Relaxed structures: amorphous La93Al7 oxide

A learned potential made each cell by melting and quenching, and DFT then relaxed it at 0 K.

A cell of the glass, with its volume free (Al3La37O60), relaxed in r2SCAN+rVV10:
100
Lattice="11.8665 0 0 0 11.8665 0 0 0 11.8665" pbc="T T T"
La 5.752 9.207 0.203
O 1.771 11.455 0.327
O 1.929 7.284 0.67
O 8.138 1.624 0.773
O 11.74 9.338 0.833
O 5.739 11.716 0.779
O 3.24 2.052 0.87
O 9.598 7.253 0.938
O 0.096 4.917 0.967
O 8.051 9.938 0.974
O 3.988 5.423 1.36
O 3.842 9.505 1.652
O 8.517 4.27 1.768
O 11.346 1.935 1.875
O 5.918 3.035 1.922
O 6.163 7.532 1.916
Al 7.672 2.748 2.003
La 11.784 7.332 1.972
La 11.335 11.366 1.982
La 3.411 11.784 2.176
La 6.261 5.315 2.533
La 7.24 11.628 2.538
La 3.078 3.628 2.587
La 3.649 7.511 2.571
La 8.37 8.037 2.795
La 10.754 4.044 2.857
O 1.282 11.443 3.381
O 10.535 9.261 3.51
O 7.733 1.983 3.579
O 1.601 7.507 3.68
O 5.301 11.75 3.79
O 3.103 1.762 3.903
O 1.101 3.87 3.858
O 10.915 6.113 3.959
O 7.474 9.74 3.961
O 4.791 4.442 4.259
O 10.476 0.333 4.404
O 7.555 6.163 4.388
La 0.784 1.626 4.623
La 5.37 2.117 4.771
La 0.914 9.523 4.83
O 4.6 7.716 5.101
La 1.139 5.817 5.243
La 5.434 9.915 5.232
O 10.407 3.592 5.535
La 9.44 10.224 5.451
La 8.97 1.77 5.616
O 2.958 10.169 5.659
La 9.407 5.925 5.869
O 7.523 11.436 6.143
La 5.716 5.861 6.152
O 1.195 7.874 6.478
O 6.962 2.528 6.554
O 9.331 8.193 6.7
O 4.36 1.452 6.821
O 11.487 10.378 6.835
O 1.199 1.899 6.962
O 2.707 5.487 7.163
La 2.644 11.786 7.238
O 11.7 5.685 7.401
O 7.824 5.697 7.483
La 3.281 8.25 7.479
O 4.877 10.318 7.592
La 6.277 0.413 7.877
O 9.556 1.652 7.94
O 5.442 7.354 8
La 3.419 3.334 8.122
La 11.309 3.253 8.131
O 5.325 4.486 8.131
La 11.33 8.205 8.113
Al 1.37 5.724 8.318
La 7.618 3.615 8.612
La 7.626 8.36 8.576
O 2.539 10.12 8.83
La 10.799 11.635 8.887
O 8.867 10.365 9.242
O 1.331 4.246 9.258
O 1.685 7.032 9.429
Al 4.366 10.412 9.395
O 3.895 0.384 9.523
O 9.615 7.456 9.705
O 6.78 1.715 9.786
O 0.023 1.685 9.942
O 11.7 9.65 9.855
O 6.123 10.517 9.879
O 9.701 3.935 9.984
La 5.157 6.049 9.972
O 3.751 3.825 10.425
O 4.134 8.881 10.398
O 6.943 7.414 10.624
O 6.699 4.534 10.794
La 2.145 1.266 10.861
La 7.719 11.781 10.991
La 8.754 5.799 11.177
La 1.812 9.245 11.152
La 9.88 9.207 11.327
O 10.127 11.84 11.411
La 5.397 2.565 11.543
La 1.91 5.292 11.458
La 10.348 2.298 11.648

A cell of the glass, with its volume free (Al3La37O60), relaxed in r2SCAN+rVV10:
100
Lattice="11.9002 0 0 0 11.9002 0 0 0 11.9002" pbc="T T T"
La 11.012 3.379 0.176
La 0.795 7.04 0.307
O 10.522 8.16 0.441
O 8.8 10.731 0.531
O 7.641 1.556 0.676
O 5.148 10.835 0.724
O 10.852 0.987 0.827
O 9.209 4.653 1.03
O 1.52 10.886 1.152
O 3.571 2.076 1.491
O 6.742 8.196 1.702
La 1.263 1.234 1.775
O 3.31 8.401 1.773
O 5.855 3.734 1.879
O 3.338 4.865 2.031
La 9.083 0.393 2.312
O 0.13 3.557 2.434
La 9.067 8.838 2.396
Al 4.238 3.378 2.492
La 4.982 6.76 2.62
O 0.435 6.9 2.589
O 10.829 10.343 2.801
La 1.388 9.237 2.929
La 5.232 10.289 2.936
La 10.062 5.504 3.018
O 7.708 10.57 3.425
La 1.627 5.237 3.741
O 9.177 3.45 3.789
O 0.845 0.837 3.935
O 5.468 0.582 3.976
La 6.943 3.307 4.026
O 4.369 3.217 4.227
O 3.2 10.529 4.193
O 9.181 7.377 4.256
O 5.34 8.443 4.31
O 6.346 5.528 4.483
O 3.379 6.501 4.559
La 11.349 2.761 4.717
O 9.509 0.635 4.931
O 11.391 5.223 4.917
La 3.446 1.058 5.131
O 0.96 8.81 5.149
La 11.458 10.929 5.152
O 1.709 3.328 5.298
La 6.908 11.594 5.481
La 7.168 7.561 5.575
La 3.335 8.637 5.643
La 4.561 5.05 6.107
O 7.341 2.078 6.199
Al 8.978 1.479 6.388
La 10.904 7.139 6.377
O 10.139 2.691 6.824
O 10.616 9.513 6.83
O 6.707 9.709 6.808
O 4.985 0.215 6.874
Al 2.135 3.485 6.964
O 0.613 11.828 7.002
O 3.658 2.64 7.129
O 4.829 7.121 7.225
O 8.637 7.43 7.327
O 2.478 5.129 7.526
O 6.302 4.529 7.728
O 8.968 0.344 7.757
O 2.933 9.449 7.887
O 1 2.804 8.092
La 8.704 9.744 8.139
La 5.715 2.257 8.206
O 0.648 7.399 8.22
La 8.742 4.086 8.333
O 10.461 5.578 8.27
La 11.211 1.186 8.434
La 0.581 9.808 8.46
La 5.029 10.388 8.518
La 2.923 7.276 8.84
La 0.526 4.892 9.152
La 6.256 6.594 9.267
La 2.36 1.4 9.635
O 10.38 9.766 9.739
O 7.301 2.558 9.903
O 10.136 2.724 9.923
O 7.751 8.306 9.892
O 6.804 11.369 10.02
O 0.558 11.807 10.044
O 8.181 5.501 10.086
La 9.822 7.162 10.173
O 4.757 8.593 10.156
O 4.343 2.526 10.298
O 3.847 11.653 10.252
La 8.602 0.788 10.616
O 2.236 5.948 10.608
O 1.243 8.853 10.784
O 1.4 2.979 11.11
O 5.435 5.458 11.106
O 11.375 5.561 11.127
La 3.46 4.299 11.585
La 6.863 9.472 11.619
La 3.177 9.816 11.637
La 7.289 4.109 11.844
La 11.274 10.478 11.812
La 5.32 1.065 11.871

A cell of the glass, with its volume free (Al3La37O60), relaxed in r2SCAN+rVV10:
100
Lattice="12.014 0 0 0 12.014 0 0 0 12.014" pbc="T T T"
O 7.199 2.742 0.011
O 3.229 8.07 0.25
O 10.021 0.813 0.387
La 2.983 10.581 0.381
La 5.474 1.207 0.542
La 5.453 6.88 0.718
O 2.954 0.994 0.86
O 10.008 4.537 0.862
La 10.993 9.228 0.863
O 5.317 11.022 1.018
La 11.464 2.752 1.253
O 1.077 4.622 1.289
O 9.663 7.264 1.432
La 7.817 4.022 1.831
O 6.388 8.599 1.858
O 8.941 9.981 1.95
La 3.095 3.532 2.106
O 5.559 2.86 2.284
O 3.762 5.882 2.322
La 11.367 5.981 2.356
O 0.304 8.131 2.408
La 9.368 0.165 2.643
O 2.994 10.113 2.749
O 9.564 2.551 2.831
O 11.547 11.085 2.762
O 6.891 5.927 2.859
La 2.55 7.81 2.874
O 1.145 2.193 3.086
La 8.238 7.852 3.149
La 5.409 10.168 3.311
La 1.672 12 3.442
O 6.923 0.087 3.637
La 5.093 5.635 4.291
O 10.305 7.217 4.303
La 5.747 2.079 4.411
O 11.758 4.514 4.363
O 3.762 3.738 4.479
O 4.289 7.821 4.545
La 11.353 9.392 4.45
O 3.645 0.751 4.742
O 7.191 9.167 4.809
La 9.941 2.966 5.088
O 7.486 3.54 5.115
O 1.166 7.937 5.125
O 9.672 0.636 5.185
La 1.582 3.16 5.263
O 0.913 10.923 5.453
O 4.771 10.332 5.706
La 7.796 11.236 5.782
La 11.702 6.252 5.959
Al 4.406 11.989 6.119
La 2.675 9.306 6.237
O 9.878 10.059 6.324
O 5.954 0.783 6.504
O 11.899 2.228 6.539
La 6.088 8.147 6.625
O 5.469 5.58 6.701
O 1.387 4.878 6.804
O 9.885 4.749 6.862
La 11.311 11.953 7.016
La 7.312 4.369 7.232
O 4.074 7.943 7.605
O 3.583 11.999 7.628
O 7.075 10.057 7.8
La 3.218 5.64 8.047
O 8.08 6.67 8.017
Al 9.651 5.884 8.206
O 10.815 7.201 8.171
O 1.956 9.8 8.442
La 9.119 9.112 8.478
La 11.76 3.365 8.715
La 5.778 0.371 8.947
O 10.374 1.408 8.869
O 10.956 10.501 8.917
Al 2.588 11.358 8.904
O 7.036 2.812 8.953
O 1.401 0.563 9.296
O 2.029 7.095 9.405
O 9.861 4.744 9.544
O 1.937 4.147 9.566
La 0.284 8.527 9.678
La 4.081 8.47 9.868
O 4.45 6.038 10.129
O 3.812 11.005 10.16
O 4.746 1.864 10.333
La 8.7 1.992 10.504
La 11.491 0.051 10.606
La 5.71 4.124 10.608
O 7.243 0.087 10.741
La 2.476 2.205 10.753
O 9.407 8.847 10.885
O 0.058 2.394 11.03
O 6.068 8.461 10.995
La 2.033 5.843 11.438
La 9.418 6.326 11.352
O 11.872 7.061 11.537
O 0.719 10.235 11.496
O 7.192 5.496 11.924
O 3.755 3.938 11.956
La 7.354 9.964 12.01

A cell of the glass, with its volume free (Al2La38O60), relaxed in r2SCAN+rVV10:
100
Lattice="12.0757 0 0 0 12.0757 0 0 0 12.0757" pbc="T T T"
O 8.956 1.491 0.006
La 0.556 9.068 0.203
La 11.125 0.758 0.433
La 8.308 3.586 0.691
O 4.177 7.378 0.709
O 1.253 6.516 0.949
La 6.297 8.107 1.074
O 5.565 10.315 1.164
La 7.261 12.034 1.208
O 3.567 4.032 1.336
O 2.21 10.428 1.265
O 11.878 2.958 1.467
O 10.386 5.229 1.824
O 6.238 1.943 1.905
O 11.199 8.931 1.907
O 6.93 5.465 1.98
O 9.747 11.813 2.007
La 3.118 6.565 2.617
O 7.98 8.359 2.723
La 11.78 6.944 2.847
Al 10.987 3.727 2.858
La 5.455 3.969 2.919
La 1.891 3.174 2.997
O 9.21 3.317 3.068
La 3.108 10.018 3.303
La 8.559 6.111 3.39
O 4.695 8.029 3.502
La 9.794 9.837 3.467
O 7.49 11.484 3.549
O 1.697 8.072 3.62
O 0.242 4.751 3.698
La 9.539 1.13 3.886
O 3.569 4.791 4.116
O 11.6 2.345 4.175
O 2.701 1.756 4.527
La 6.524 9.303 4.554
La 6.021 0.765 4.704
O 10.812 7.877 4.735
O 4.734 10.923 4.723
O 10.73 11.495 4.941
O 5.976 3.128 5.01
O 7.122 6.776 5.095
O 1.892 10.625 5.277
O 9.485 5.252 5.439
La 0.64 0.603 5.72
La 4.865 6.592 5.705
O 8.554 9.458 5.705
O 8.118 1.138 5.827
La 0.931 8.452 5.85
La 11.66 4.462 6.129
La 8.079 3.478 6.3
La 3.737 2.731 6.41
O 2.864 7.357 6.479
La 8.92 7.293 6.594
O 5.409 8.78 6.64
La 3.677 10.823 6.91
O 5.107 0.684 6.963
La 9.273 11.305 6.967
O 10.176 3.186 7.232
O 1.677 3.604 7.242
O 4.461 4.804 7.159
O 0.337 6.465 7.189
O 11.227 0.403 7.491
O 2.123 0.553 7.729
O 1.363 9.494 8.03
La 2.431 5.744 8.091
O 7.217 6.495 8.335
O 7.479 2.841 8.456
O 9.928 6.438 8.511
O 10.308 9.676 8.588
O 7.17 10.441 8.722
La 6.493 0.661 8.938
La 5.913 8.433 8.894
La 5.894 4.586 9.089
La 11.668 7.727 9.052
La 0.136 11.396 9.19
O 8.867 0.28 9.261
La 9.837 2.343 9.327
O 4.005 9.812 9.273
Al 2.398 9.134 9.413
La 1.948 2.284 9.526
O 4.265 2.905 9.529
O 4.455 6.412 9.575
O 1.887 7.553 10.001
O 11.866 1.519 10.343
O 1.502 4.533 10.317
La 8.726 6.309 10.339
La 8.903 10.252 10.343
O 1.745 10.24 10.607
O 9.71 4.236 10.978
O 7.503 8.32 10.997
O 10.866 7.096 11.114
O 5.854 0.422 11.228
O 11.084 10.761 11.274
O 2.902 1.113 11.44
O 6.459 4.111 11.36
La 3.177 5.924 11.394
La 3.76 11.061 11.66
La 4.754 2.454 11.836
La 11.796 4.918 11.875

A cell of the glass, with its volume free (Al3La37O60), relaxed in r2SCAN+rVV10:
100
Lattice="12.0039 0 0 0 12.0039 0 0 0 12.0039" pbc="T T T"
O 9.442 6.955 0.078
O 3.381 6.448 0.269
La 11.653 3.055 0.422
La 8.049 0.495 0.609
O 10.221 1.172 0.552
O 0.491 10.575 0.6
O 3.559 9.584 0.935
La 8.307 8.744 1.082
O 5.473 0.05 1.168
O 0.711 7.192 1.239
O 9.85 4.297 1.255
O 3.29 3.603 1.399
O 0.919 1.439 1.5
O 6.123 8.114 1.583
La 5.409 2.594 1.73
O 6.913 4.583 1.714
O 8.88 10.837 2.04
La 10.74 6.22 2.052
La 1.547 9.191 2.069
La 2.552 5.65 2.285
La 11.209 11.953 2.336
O 7.385 1.67 2.631
La 5.143 10.041 2.707
O 0.602 4.392 2.755
O 8.787 7.553 2.988
La 8.726 3.506 3.186
La 1.821 2.371 3.367
La 6.48 6.42 3.407
O 11.744 9.77 3.436
O 3.085 10.586 3.696
O 4.198 2.173 3.867
O 9.946 1.615 4.015
O 4.353 5.445 3.976
O 1.646 6.993 4.149
O 10.121 5.239 4.21
O 0.561 0.586 4.355
O 5.226 8.253 4.383
O 6.035 11.014 4.603
La 7.984 0.368 4.668
La 10.103 8.696 4.677
O 7.246 4.475 4.787
La 0.231 5.229 5.239
La 1.277 10.557 5.24
La 4.288 0.293 5.266
La 5.126 3.716 5.491
La 3.475 7.213 5.54
O 8.653 10.197 5.532
O 1.157 3.122 5.621
O 6.391 1.626 5.868
La 11.163 1.809 5.995
La 6.556 9.206 6.233
O 6.904 6.864 6.35
La 8.85 5.487 6.417
O 10.612 7.059 6.359
O 11.407 9.853 6.392
O 2.32 8.891 6.702
O 2.554 11.748 6.811
O 9.096 0.929 6.894
O 10.58 3.903 7.036
O 4.223 5.349 7.063
O 4.248 2.013 7.212
O 1.443 5.991 7.237
Al 5.841 1.268 7.516
La 9.74 10.81 7.65
O 5.617 11.503 7.597
La 0.313 8.121 7.766
La 2.099 1.603 8.108
Al 2.809 5.334 8.125
O 5.202 8.579 8.144
O 8.106 9.235 8.194
O 11.553 0.985 8.538
La 5.912 6.389 8.509
La 3.353 10.111 8.464
O 6.661 1.993 8.859
O 2.234 3.828 8.851
O 8.227 5.847 8.902
La 11.775 4.501 9.022
La 9.171 1.833 9.214
O 10.818 9.515 9.308
O 3.311 6.295 9.527
O 11.507 6.681 9.527
La 6.738 10.5 9.546
La 9.285 7.732 9.736
O 1.575 9.149 9.722
O 2.264 0.054 9.851
O 8.62 11.801 10.131
Al 6.042 2.736 10.333
O 5.802 4.503 10.293
O 10.168 3.572 10.418
La 0.158 11.058 10.403
O 4.644 10.346 10.529
O 7.155 8.553 10.902
La 1.327 7.108 11.004
O 4.597 2.093 11.12
La 3.383 4.272 11.072
O 0.974 4.692 11.221
O 7.433 2.515 11.406
La 8.203 4.755 11.6
La 4.829 8.158 11.621
La 3.579 11.88 11.858

A cell of the glass, with its volume free (Al3La37O60), relaxed in r2SCAN+rVV10:
100
Lattice="11.9023 0 0 0 11.9023 0 0 0 11.9023" pbc="T T T"
O 6.52 10.792 0.112
La 0.837 8.87 0.249
La 11.394 1.938 0.339
O 2.076 1.63 0.438
La 4.305 2.758 0.529
La 10.53 5.457 0.646
La 8.884 10.296 0.604
La 7.98 2.245 0.79
O 10.364 8.384 0.771
La 6.972 6.921 0.94
O 4.66 6.057 1.169
Al 3.63 7.487 1.316
O 0.115 3.796 1.361
O 4.46 8.935 1.885
O 4.506 0.575 2.088
O 1.395 10.229 2.117
O 7.969 0.107 2.209
O 6.307 3.338 2.161
O 8.705 5.895 2.156
O 2.313 7.212 2.434
O 7.628 8.762 2.359
La 5.987 10.723 2.443
O 11.709 0.685 2.503
La 2.268 1.053 2.634
O 9.567 2.789 2.595
O 3.425 3.119 2.719
O 11.494 6.088 2.891
Al 0.078 10.903 3.033
La 9.864 7.847 3.056
O 10.383 10.23 3.232
La 4.226 5.317 3.441
Al 1.119 6.577 3.556
La 11.605 3.725 3.696
La 9.449 0.662 3.791
La 8.027 4.283 3.785
La 5.284 1.95 3.981
La 2.868 9.246 4.05
O 1.848 5.188 4.385
O 6.526 6.045 4.374
O 7.583 2.014 4.627
O 0.774 10.919 4.644
O 0.806 7.857 4.719
O 5.258 10.196 4.688
O 3.988 7.252 4.837
La 6.703 8.253 4.875
O 3.292 1.186 4.992
O 4.841 3.864 5.227
O 9.918 4.411 5.216
O 9.213 8.018 5.305
O 0.444 2.336 5.542
La 10.806 9.781 5.923
O 9.229 11.552 5.93
La 2.565 3.547 6.085
La 1.658 0.293 6.38
La 2.343 6.97 6.517
O 2.687 9.382 6.45
La 10.39 6.196 6.722
La 7.825 1.51 6.839
La 5.877 5.491 6.801
O 5.983 8.137 7.043
O 0.842 5.124 7.145
La 4.771 10.507 7.141
O 3.796 4.984 7.628
O 11.843 11.114 7.64
O 6.949 3.589 7.652
O 11.424 8.127 7.718
La 11.434 2.735 7.828
O 5.929 0.733 7.873
O 2.025 2.35 8.049
O 8.701 6.606 8.199
O 2.899 11.39 8.209
O 9.41 1.754 8.426
La 1.431 9.485 8.716
La 4.989 2.93 8.934
O 10.729 4.693 8.866
O 2.352 7.199 8.882
O 6.103 5.712 9.229
La 7.003 8.105 9.156
O 5.566 10.098 9.283
La 1.129 5.248 9.431
La 10.303 11.619 9.402
La 8.337 4.474 9.592
La 10.192 7.834 9.907
O 11.861 1.467 9.951
O 8.628 9.84 9.973
La 6.712 0.133 10.08
La 2.271 0.855 10.06
La 4.163 6.239 10.268
O 11.503 9.758 10.327
O 3.539 3.988 10.547
O 4.579 1.012 10.613
O 6.685 2.751 10.669
O 2.192 10.449 10.806
O 0.054 6.646 10.927
O 8.515 6.46 11.098
O 5.705 7.888 11.074
La 4.379 9.882 11.325
O 9.354 0.456 11.546
O 9.541 3.559 11.594
O 2.949 7.874 11.674
